Relaxed structures: amorphous Sn28Ga27In27Zn18 oxide

A learned potential made each cell by melting and quenching, and DFT then relaxed it at 0 K.

A cell of the glass, with its volume free (Ga11In11O62Sn11Zn7), relaxed in r2SCAN+rVV10:
102
Lattice="10.8246 0 0 0 10.8246 0 0 0 10.8246" pbc="T T T"
Sn 5.743 6.503 0.107
In 9.82 0.256 0.303
Ga 3.351 1.617 0.332
O 5.824 10.548 0.262
O 8.774 4.443 0.395
Sn 2.22 5.515 0.36
O 7.199 1.899 0.604
O 0.305 9.298 0.896
O 3.076 9.059 1.049
Zn 7.192 9.284 1.113
O 2.58 3.743 1.239
O 6.228 4.703 1.188
O 4.006 6.068 1.171
O 9.43 6.735 1.366
O 4.625 2.029 1.621
O 6.079 7.815 1.572
O 2.038 1.209 1.69
O -0.001 3.618 1.741
O 1.584 6.771 1.78
Ga 0.025 7.731 1.94
Ga 6.206 1.219 2.108
In 4.466 4.065 2.18
O 9.91 0.588 2.272
Sn 9.258 4.869 2.443
Zn 3.324 7.668 2.444
Ga 1.494 2.777 2.588
O 7.073 10.494 2.639
In 0.967 10.536 2.795
Zn 6.297 7.09 3.417
O 7.667 5.585 3.503
O 10.605 8.746 3.46
O 8.769 3.177 3.559
O 2.324 9.21 3.686
Ga 9.61 1.56 3.796
O 10.356 5.913 3.751
O 5.941 2.029 3.878
O 5.051 4.815 3.986
O 4.55 7.712 3.954
O 0.682 1.542 4.091
O 2.226 3.608 4.133
Ga 7.631 9.885 4.28
In 6.896 3.859 4.475
O 7.661 8.088 4.473
Zn 0.734 4.799 4.829
O 8.92 0.228 4.89
O 2.008 6.357 4.877
Sn 1.03 8.06 4.87
In 4.003 9.408 4.948
In 8.846 6.512 5.262
In 3.6 5.056 5.43
O 6.13 10.301 5.414
O 3.647 0.624 5.459
Zn 2.143 1.992 5.462
Sn 5.466 1.497 5.884
O 7.298 2.428 6.075
O 10.221 7.885 6.108
O 10.057 4.735 6.175
O 7.419 5.155 6.302
O 1.718 9.304 6.314
O 4.441 3.136 6.58
Zn 8.989 0.393 6.77
O 2.058 4.177 6.79
O 4.47 6.003 7.029
O 4.299 8.93 7.062
Ga 6.121 9.507 7.148
O 9.841 2.158 7.153
Sn 8.467 3.64 7.255
O 2.097 1.534 7.517
Zn 6.283 6.117 7.618
O 7.029 7.938 7.611
O 1.341 6.846 7.747
O 5.307 0.488 7.79
Sn 0.4 8.629 7.759
In 3.209 10.613 7.817
In 0.467 5.024 7.914
O 10.434 10.476 7.904
O 7.679 10.356 7.97
In 3.352 7.234 8.226
Sn 3.233 3.463 8.262
Sn 0.308 1.482 8.551
O 9.25 4.906 8.693
O 7.278 2.722 8.76
Ga 8.118 8.72 8.977
O 2.054 8.988 8.969
O 9.821 7.906 9.061
O 1.049 3.295 9.226
O 6.152 5.196 9.413
O 3.03 5.323 9.358
In 6.754 0.766 9.497
O 4.134 2.654 9.795
O 4.749 7.887 9.755
O 3.414 0.04 10.035
O 9.679 2.046 10.003
O 0.885 0.493 10.196
Sn 9.282 6.293 10.217
O 7.566 7.3 10.209
O 0.336 5.443 10.36
Sn 6.991 3.661 10.491
O 8.265 9.952 10.452
Ga 10.526 3.552 10.685
Ga 1.804 9.761 10.659
Ga 4.471 9.42 10.778

A cell of the glass, with its volume free (Ga10In10O59Sn11Zn7), relaxed in r2SCAN+rVV10:
97
Lattice="10.7207 0 0 0 10.7207 0 0 0 10.7207" pbc="T T T"
O 7.53 1.559 0.036
O 6.999 4.302 0.004
In 1.343 3.701 0.206
Zn 5.266 3.135 0.286
O 3.371 6.401 0.266
O 8.692 6.879 0.521
Ga 8.584 3.026 0.608
Ga 0.753 9.29 0.741
O 3.353 2.966 0.938
O 7.077 9.761 0.949
O 4.569 0.38 1.061
O 0.952 7.502 1.115
O 9.696 9.931 1.054
O 5.984 6.889 1.249
Ga 7.403 5.655 1.295
O 0.88 1.904 1.375
Sn 2.737 1.072 1.546
O 8.849 4.471 1.836
In 10.226 6.138 1.833
Zn 8.331 8.528 1.791
O 1.197 4.95 1.916
In 6.69 0.933 1.978
O 6.137 2.957 2.129
Sn 2.518 6.538 2.153
O 1.46 10.276 2.164
O 8.72 1.91 2.25
Sn 10.348 0.696 2.556
Zn 4.34 3.335 2.826
O 3.763 7.995 2.914
O 3.983 5.261 3.002
O 9.228 7.445 3.11
O 6.942 5.518 3.224
Sn 5.312 6.833 3.322
O 3.158 1.647 3.405
In 7.846 3.487 3.595
O 6.094 0.37 3.809
O 1.534 6.894 3.911
O 9.195 10.45 3.908
O 6.733 8.064 4.082
O 0.154 1.617 4.283
Zn 7.35 9.873 4.523
O 9.378 5.034 4.643
Zn 0.578 5.332 4.588
Sn 8.156 6.697 4.639
Ga 1.799 2.187 4.67
O 5.067 3.171 4.75
O 1.988 4.026 4.722
In 4.556 0.919 5.027
O 8.345 2.458 5.327
O 4.414 6.457 5.35
In 2.72 8.033 5.256
Sn 3.817 4.529 5.391
Ga 9.447 0.852 5.514
O 4.006 9.611 5.598
O 2.843 1.678 6.031
O 7.062 5.652 5.973
O 8.941 7.803 6.202
O 1.057 9.028 6.229
O 7.996 10.503 6.248
O 0.883 6.063 6.401
In 8.589 4.236 6.576
Ga 10.705 7.596 6.692
O 0.044 0.696 6.98
Zn 5.644 6.593 6.978
O 5.226 0.815 7.058
O 10.414 3.453 7.169
O 6.118 8.456 7.155
O 3.381 4.232 7.31
Ga 7.86 9.006 7.269
O 3.207 7.797 7.626
Sn 4.435 9.468 7.602
In 1.343 4.575 7.75
O 6.993 3.51 7.792
In 3.403 2.07 7.981
Sn 1.049 9.945 8.124
O 2.932 10.709 8.22
Sn 6.553 1.639 8.302
O 8.502 1.234 8.427
O 8.678 5.6 8.378
O 0.208 7.953 8.516
Sn 10.389 2.006 8.554
O 5.644 6.044 8.899
O 1.624 2.645 8.988
Ga 7.094 4.925 8.972
O 8.488 8.859 8.995
O 6.414 10.535 9.191
O 4.975 2.368 9.315
Zn 9.322 7.087 9.377
In 2.145 7.266 9.454
O 10.575 0.218 9.569
O 1.175 5.415 9.609
O 4.635 8.637 9.749
O 1.839 9.287 10.013
Sn 8.489 10.565 10.033
O 9.996 3.186 10.188
Ga 5.023 6.938 10.38
Ga 5.452 9.948 10.664

A cell of the glass, with its volume free (Ga11In11O62Sn11Zn7), relaxed in r2SCAN+rVV10:
102
Lattice="10.8609 0 0 0 10.8609 0 0 0 10.8609" pbc="T T T"
O 6.73 8.909 0.121
O 10.738 2.393 0.3
O 2.012 0.036 0.468
O 5.631 0.957 0.552
Ga 7.515 4.028 0.568
O 0.857 5.489 0.597
O 2.427 7.961 0.642
O 3.057 2.954 0.683
O 5.653 4.047 0.911
O 7.244 5.918 1.107
O 4.772 6.942 1.133
Ga 10.559 4.065 1.206
Sn 0.603 7.379 1.45
O 8.532 10.766 1.364
O 9.391 7.523 1.471
O 8.139 2.63 1.691
Zn 6.94 1.049 2.005
Ga 5.673 5.577 2.177
Ga 3.763 8.025 2.326
In 1.809 10.744 2.442
O 0.882 3.679 2.641
O 0.531 9.083 2.634
O 3.776 9.867 2.617
In 2.932 3.346 2.747
O 9.437 4.704 2.738
Sn 8.736 6.633 3.139
O 2.41 7.014 3.086
In 9.494 10.25 3.14
O 5.571 1.774 3.16
O 0.168 0.764 3.403
O 4.564 4.618 3.376
O 0.003 6.66 3.516
O 6.88 6.014 3.631
Ga 4.518 0.384 3.661
O 2.863 1.348 3.691
In 8.673 2.973 3.727
O 4.772 7.469 3.856
O 8.603 8.565 3.978
O 8.363 0.946 4.18
Sn 0.391 4.826 4.294
Zn 1.172 8.141 4.319
Zn 5.488 3.149 4.567
O 2.366 4.519 4.586
Sn 3.583 6.086 4.734
O 5.621 10.406 4.926
O 10.318 3.209 5.066
O 7.265 3.692 5.09
Zn 5.765 8.496 5.074
In 1.16 1.019 5.187
O 8.948 6.213 5.232
O 1.592 9.818 5.357
Sn 7.065 5.584 5.733
Ga 8.805 8.158 5.826
O 2.176 7.219 5.856
Ga 8.6 0.837 6
O 4.787 2.197 6.084
O 4.991 5.432 6.129
O 7.048 7.608 6.304
O 1.812 2.494 6.411
O 0.459 5.191 6.377
O 8.624 9.937 6.476
O 4.549 8.226 6.644
Sn 5.575 0.438 6.721
O 10.334 1.173 6.694
Sn 2.849 9.128 6.79
O 10.342 8.142 6.87
O 3.571 0.114 7.012
O 7.262 1.531 7.031
Sn 0.112 3.282 7.087
Ga 0.78 6.866 7.214
In 3.419 2.363 7.654
O 7.345 5.122 7.762
Zn 6.043 8.195 7.918
In 10.275 10.126 7.852
Zn 7.242 3.144 8.068
Zn 4.824 5.383 8.139
O 9.395 3.566 8.201
O 1.716 8.305 8.217
O 6.141 10.115 8.229
O 4.924 3.546 8.714
O 1.125 0.061 8.812
O 0.133 6.037 8.808
O 1.49 3.431 8.857
Sn 9.065 5.465 8.943
O 3.09 5.862 9.305
O 5.498 6.867 9.293
O 3.753 1.312 9.464
O 8.306 7.239 9.501
O 9.092 10.668 9.489
Ga 1.489 5.114 9.727
O 3.797 9.016 9.684
O 7.258 2.709 10.001
Sn 1.795 9.407 9.999
In 5.338 10.301 10.129
In 1.681 1.771 10.262
Ga 3.849 7.204 10.317
Sn 4.86 2.648 10.589
Ga 6.775 7.102 10.64
O 0.08 8.591 10.634
In 8.923 1.491 10.69
O 9.177 4.608 10.759
In 8.87 9.053 10.824

A cell of the glass, with its volume free (Ga10In10O59Sn11Zn7), relaxed in r2SCAN+rVV10:
97
Lattice="10.7252 0 0 0 10.7252 0 0 0 10.7252" pbc="T T T"
O 4.17 9.551 0.241
In 2.236 10.598 0.172
O 3.273 3.842 0.288
Zn 1.916 5.428 0.511
O 1.402 8.758 0.601
In 10.117 7.455 0.793
O 8.246 10.216 0.794
O 9.515 2.001 0.955
Sn 4.764 7.548 1.018
O 3.254 1.23 1.357
O 0.851 3.754 1.415
Sn 6.353 3.839 1.45
In 5.218 0.36 1.47
O 6.747 1.818 1.799
O 5.493 5.696 1.797
O 0.907 6.468 1.889
Zn 7.578 8.735 1.862
Ga 8.364 0.889 2.036
Sn 2.667 3.019 2.105
O 8.501 7.113 2.062
O 8.147 4.412 2.183
O 5.703 8.882 2.303
Sn 9.875 3.371 2.424
O 10.452 9.043 2.492
O 4.725 3.134 2.634
O 3.48 7.494 2.581
Sn 1.582 8.324 2.616
O 2.767 4.804 3.12
O 2.518 9.996 3.226
Ga 1.184 5.625 3.539
O 8.071 10.144 3.463
O 9.033 1.973 3.589
O 5.137 0.332 3.673
O 1.484 2.201 3.688
In 4.559 5.751 3.791
In 8.261 6.069 3.828
O 10.431 4.623 3.943
In 4.3 9.011 4.028
Ga 9.659 9.239 4.109
Ga 4.972 2.245 4.247
O 1.202 7.274 4.381
O 6.365 6.405 4.616
Sn 1.945 0.535 4.741
O 9.003 7.79 5.014
O 0.078 10.411 5.029
Sn 6.82 10.569 4.975
O 6.495 1.823 5.138
O 4.975 4.112 5.157
O 8.067 4.439 5.193
Zn 0.646 3.448 5.346
O 3.82 7.236 5.288
O 3.572 1.882 5.47
Sn 8.278 2.552 5.633
O 5.781 9.055 5.587
O 2.095 4.585 5.842
O 3.045 9.899 5.812
Zn 1.916 6.641 6.106
O 8.326 0.489 6.161
Ga 3.555 3.598 6.26
O 10.112 2.467 6.362
In 6.481 5.17 6.383
O 1.451 1.081 6.782
Zn 9.786 7.647 6.758
Ga 4.551 8.106 6.789
Sn 10.234 0.424 6.926
O 0.179 6.163 7.045
O 7.213 3.056 7.478
Sn 2.971 0.05 7.625
O 10.014 9.319 7.678
O 4.594 4.108 7.811
O 8.019 5.78 7.782
O 5.427 6.694 7.75
O 2.81 7.252 7.785
O 4.484 9.529 8.029
O 7.112 9.385 8.429
O 3.703 1.721 8.56
Ga 0.344 5.249 8.591
O 2.095 4.448 8.668
Sn 3.789 5.744 8.665
O 9.553 1.035 8.817
In 5.774 2.356 8.84
In 7.319 7.333 8.839
Zn 8.127 4.157 8.857
O 1.826 9.897 8.962
O 9.969 3.936 9.343
Zn 1.74 8.001 9.373
Ga 5.584 9.67 9.53
In 8.817 9.937 9.486
Ga 2.606 2.882 9.574
O 9.057 7.902 9.872
Ga 10.287 2.234 10.016
O 0.695 6.427 9.977
O 5.886 0.703 10.08
O 1.314 1.705 10.097
O 6.555 3.842 10.172
O 3.492 6.586 10.442
O 6.137 7.964 10.399

A cell of the glass, with its volume free (Ga11In11O62Sn11Zn7), relaxed in r2SCAN+rVV10:
102
Lattice="10.8622 0 0 0 10.8622 0 0 0 10.8622" pbc="T T T"
O 1.06 5.301 0.23
Ga 5.256 6.293 0.172
O 0.342 8.141 0.32
O 5.664 8.061 0.348
Ga 8.099 10.698 0.449
O 8.112 1.715 0.542
Ga 0.537 9.97 0.533
O 9.395 4.09 0.608
In 4.187 9.582 0.722
Ga 10 2.025 0.928
Sn 2.555 3.953 0.943
O 6.366 4.934 0.924
O 3.565 5.744 0.894
Sn 1.986 7.071 0.948
O 9.991 0.12 0.978
O 1.275 2.321 1.303
O 8.532 6.973 1.301
O 1.937 10.166 1.681
O 4.31 3.236 1.782
O 7.61 9.744 1.95
In 9.089 5.335 2.248
O 3.431 8.09 2.214
O 4.852 10.686 2.274
Zn 7.341 7.815 2.554
O 9.834 2.335 2.797
O 1.802 4.369 2.791
Sn 5.699 4.373 2.812
O 1.073 7.298 2.805
In 4.219 1.587 3.018
O 5.668 6.315 3.089
O 6.459 1.755 3.247
Ga 1.872 9.122 3.195
Sn 6.57 10.585 3.414
Sn 0.837 2.681 3.479
O 7.631 4.267 3.494
O 10.295 4.875 3.832
Zn 8.229 2.355 3.897
O 2.442 1.508 3.996
Sn 4.375 7.523 3.982
O 6.101 8.703 4.029
O 8.421 7.133 4.1
Sn 1.186 5.811 4.183
O 4.744 3.548 4.439
O 3.18 5.954 4.582
O 0.638 9.67 4.56
O 3.054 8.892 4.65
O 8.281 10.462 4.667
O 5.127 0.223 4.984
Ga 10.123 10.744 5.028
O 0.088 1.585 5.115
In 8.703 5.403 5.175
O 1.459 3.925 5.261
Ga 3.323 4.231 5.536
Zn 7.469 8.088 5.516
O 7.677 1.857 5.796
O 0.526 6.826 5.793
In 5.544 2.14 5.9
Zn 1.569 8.521 5.92
In 2.115 1.119 6.048
O 4.883 7.718 6.097
O 9.311 3.917 6.484
Sn 4.884 9.794 6.542
Ga 7.956 0.126 6.635
O 3.564 2.599 6.631
Zn 0.255 3.229 6.748
O 7.725 6.443 6.668
O 9.743 10.504 6.861
O 6.93 9.426 6.956
O 2.821 10.196 6.959
O 6.204 3.658 7.215
O 3.488 5.136 7.16
Ga 7.953 3.014 7.392
O 5.371 0.661 7.555
Zn 0.754 6.231 7.603
O 0.98 1.595 7.725
Sn 4.085 6.899 7.764
O 2.158 7.722 7.802
O 0.836 4.427 8.199
O 8.02 1.281 8.311
Ga 8.246 5.913 8.287
O 4.625 8.8 8.431
Zn 10.173 0.601 8.507
In 4.44 3.765 8.507
Sn 2.547 9.476 8.902
O 8.431 4.147 8.961
O 10.03 6.321 8.966
Ga 6.206 1.057 9.13
O 4.905 5.821 9.24
In 6.615 8.81 9.367
O 7.459 6.947 9.537
O 0.794 10.402 9.536
In 1.817 1.585 9.712
O 5.719 2.679 9.779
Sn 10.547 4.407 9.796
O 2.929 3.292 9.939
O 8.618 9.558 9.867
O 3.372 0.105 9.983
O 10.62 2.307 9.957
O 2.922 8.209 10.418
O 6.26 10.619 10.394
In 9.323 7.697 10.454
In 7.375 3.49 10.707

A cell of the glass, with its volume free (Ga11In11O62Sn11Zn7), relaxed in r2SCAN+rVV10:
102
Lattice="10.7545 0 0 0 10.7545 0 0 0 10.7545" pbc="T T T"
O 9.557 4.516 0.264
O 0.302 9.789 0.261
O 5.098 4.975 0.469
Sn 3.61 9.491 0.462
O 5.223 8.3 0.648
O 7.294 0.422 0.827
O 9.895 1.709 0.833
Ga 0.827 8.12 0.806
In 0.742 5.206 0.931
O 8.734 8.526 0.86
O 7.204 6.425 1.011
O 7.249 3.304 1.228
In 9.377 10.51 1.335
O 3.51 2.855 1.38
O 4.419 10.739 1.703
O 2.293 8.657 1.823
Sn 5.432 3.523 1.855
O 2.669 5.931 1.913
In 5.144 6.604 1.893
O 0.018 7.005 2.136
In 9.215 3.285 2.152
Sn 8.728 7.023 2.235
Ga 6.979 0.887 2.631
Zn 3.05 1.149 2.582
O 0.578 3.89 2.627
Zn 2.721 4.255 2.697
O 1.124 0.998 3.075
O 5.587 2.018 3.145
O 8.74 5.105 3.141
O 5.59 4.998 3.249
O 9.512 9.619 3.218
Ga 4.947 9.706 3.206
O 8.579 1.627 3.348
O 6.733 9.933 3.3
In 1.948 7.207 3.491
O 4.444 7.932 3.494
O 7.51 7.317 3.78
Ga 0.995 2.616 3.958
O 3.892 0.16 4.12
O 2.82 3.138 4.217
In 0.081 10.493 4.501
Sn 7.249 5.337 4.551
Zn 8.044 9.036 4.596
O 3.254 5.956 4.837
O 0.544 6.583 4.931
O 1.787 9.014 4.968
Zn 5.509 2.239 5.107
Ga 8.386 1.933 5.227
O 10.414 3.055 5.199
O 7.284 3.423 5.241
Ga 4.466 7.275 5.294
O 6.85 0.773 5.449
O 1.472 1.028 5.698
Ga 3.239 4.291 5.682
O 5.873 6.257 5.805
O 9.957 9.011 5.818
Sn 3.017 10.449 5.78
In 10.358 5 6.012
O 8.465 5.821 6.108
O 9.596 0.915 6.211
O 4.513 8.945 6.225
O 4.751 3.517 6.417
Sn 0.777 7.883 6.475
O 1.665 4.163 6.625
O 4.393 0.884 6.696
O 7.394 8.976 6.65
Sn 6.068 10.464 6.994
Sn 0.68 2.243 7.085
O 2.622 7.294 7.263
In 7.067 6.721 7.426
In 9.171 10.063 7.514
O 0.093 6.308 7.603
O 2.473 10.096 7.698
O 6.642 1.406 8.042
Ga 5.756 3.097 7.953
O 10.282 3.547 8.026
Zn 1.829 5.617 8.159
Ga 3.817 8.461 8.189
O 2.351 2.102 8.32
O 0.022 8.873 8.306
Ga 3.778 0.808 8.54
O 6.377 4.731 8.585
O 10.678 0.945 8.72
O 5.353 7.392 8.665
O 4.951 10.029 8.759
O 8.125 6.891 9.199
Zn 10 7.106 9.166
O 7.909 10.092 9.21
O 3.115 4.872 9.289
Sn 1.204 10.214 9.299
O 4.737 2.317 9.421
Zn 4.78 5.727 9.409
O 8.118 2.707 9.578
Ga 7.342 1.056 9.808
O 2.645 8.582 9.759
Sn 10.088 2.745 9.876
Sn 2.973 3.043 10.07
O 2.775 0.449 10.258
O 0.724 6.761 10.315
In 7.063 8.371 10.341
In 7.516 4.757 10.402
O 1.131 3.427 10.582
